Relaxed structures: CdTe/CdSe0.375Te0.625 on MgTe(110)

Each layer is strained to the substrate's lattice, and an alloy is one quasirandom cell.

Bulk CdTe, strained in its (110) plane (CdTe), relaxed in r2SCAN+rVV10:
{"group": "Imm2", "cell": {"a": 4.562, "b": 4.67, "c": 6.452}, "sites": [["Cd", "2b", 0, 0.5, 0.0025], ["Te", "2a", 0, 0, 0.2475]]}

A superlattice of the two layers (64 Cd, 12 Se and 52 Te atoms), relaxed in r2SCAN:
128
Lattice="9.1245 0 0 0 12.904 0 0 0 36.4928" pbc="T T T"
Te 2.281 11.28 1.135
Cd 0.002 0.033 1.164
Cd 4.56 0.033 1.164
Te 6.843 4.849 1.156
Te 2.281 4.859 1.189
Cd 4.566 6.504 1.207
Cd 9.121 6.504 1.207
Te 6.843 11.283 1.178
Te 4.565 1.611 3.504
Te 9.121 1.611 3.504
Cd 2.281 3.25 3.508
Cd 6.843 3.265 3.491
Te 4.565 8.083 3.534
Te 9.122 8.083 3.534
Cd 2.281 9.723 3.493
Cd 6.843 9.73 3.528
Cd 0.002 0.042 5.847
Cd 4.561 0.042 5.847
Te 2.281 4.837 5.845
Te 6.843 4.838 5.834
Te 2.281 11.299 5.835
Cd 0 6.483 5.853
Cd 4.562 6.483 5.853
Te 6.843 11.306 5.862
Te 0.002 1.621 8.184
Te 4.561 1.621 8.184
Cd 2.281 3.267 8.188
Cd 6.843 3.263 8.173
Te 0.001 8.069 8.183
Te 4.561 8.069 8.183
Cd 2.281 9.718 8.172
Cd 6.843 9.714 8.188
Cd 0.002 0.042 10.52
Cd 4.56 0.042 10.52
Te 2.281 4.835 10.533
Te 6.843 4.839 10.509
Cd 0.001 6.483 10.513
Cd 4.561 6.483 10.513
Te 2.281 11.3 10.508
Te 6.843 11.304 10.517
Cd 6.843 3.258 12.845
Te 0 8.079 12.835
Te 4.563 8.079 12.835
Cd 2.281 9.721 12.844
Te 0 1.61 12.865
Te 4.562 1.61 12.865
Cd 2.281 3.258 12.877
Cd 6.844 9.724 12.85
Cd 0.004 0.028 15.205
Cd 4.559 0.028 15.205
Te 2.281 4.853 15.208
Te 6.843 4.857 15.163
Cd 0.002 6.502 15.165
Cd 4.56 6.502 15.165
Te 2.281 11.282 15.193
Te 6.843 11.282 15.201
Te 0.014 1.639 17.523
Te 4.548 1.639 17.523
Cd 6.843 3.256 17.481
Te 0.015 8.036 17.526
Te 4.547 8.036 17.526
Cd 2.281 9.716 17.541
Cd 6.843 9.684 17.533
Cd 2.281 3.304 17.57
Se 2.281 4.741 19.821
Te 6.843 4.778 19.843
Cd 0.114 6.305 19.76
Cd 4.448 6.305 19.76
Te 2.281 11.358 19.849
Te 6.843 11.357 19.803
Cd 0 0.114 19.903
Cd 4.562 0.114 19.903
Cd 2.281 3.191 22.029
Te 0.04 7.987 22.019
Te 4.522 7.987 22.019
Cd 6.843 9.578 21.989
Se 0.033 1.682 22.061
Se 4.53 1.682 22.061
Cd 6.843 3.084 22.12
Cd 2.281 9.7 22.128
Cd 0.096 12.898 24.144
Cd 4.467 12.898 24.144
Se 2.281 4.784 24.195
Se 6.843 4.781 24.197
Cd 0 6.224 24.218
Cd 4.562 6.224 24.218
Se 2.281 11.345 24.222
Te 6.843 11.334 24.194
Te 0.033 1.658 26.43
Te 4.529 1.658 26.43
Cd 6.843 3.254 26.371
Te 0.037 8.002 26.426
Te 4.526 8.002 26.426
Cd 2.281 9.745 26.372
Cd 2.281 3.356 26.453
Cd 6.843 9.631 26.456
Se 2.281 4.768 28.723
Te 6.843 4.787 28.737
Cd 0.108 6.33 28.702
Cd 4.454 6.33 28.701
Te 2.281 11.341 28.723
Te 6.843 11.339 28.715
Cd 0.001 0.108 28.791
Cd 4.561 0.108 28.791
Se 0.031 1.683 30.947
Se 4.531 1.683 30.947
Cd 2.281 3.185 30.908
Cd 6.843 9.584 30.92
Cd 6.843 3.091 31.013
Te 0.037 7.99 30.969
Te 4.525 7.99 30.969
Cd 2.281 9.701 31.022
Cd 0.094 0.005 33.033
Cd 4.468 0.005 33.033
Se 2.281 4.768 33.081
Se 6.843 4.764 33.117
Se 2.281 11.358 33.11
Te 6.843 11.358 33.107
Cd 4.563 6.207 33.157
Cd 9.123 6.207 33.157
Cd 2.281 9.743 35.248
Te 0.021 1.637 35.339
Te 4.541 1.637 35.339
Cd 2.281 3.315 35.316
Cd 6.843 3.258 35.307
Te 0.024 8.029 35.332
Te 4.539 8.029 35.332
Cd 6.843 9.652 35.356
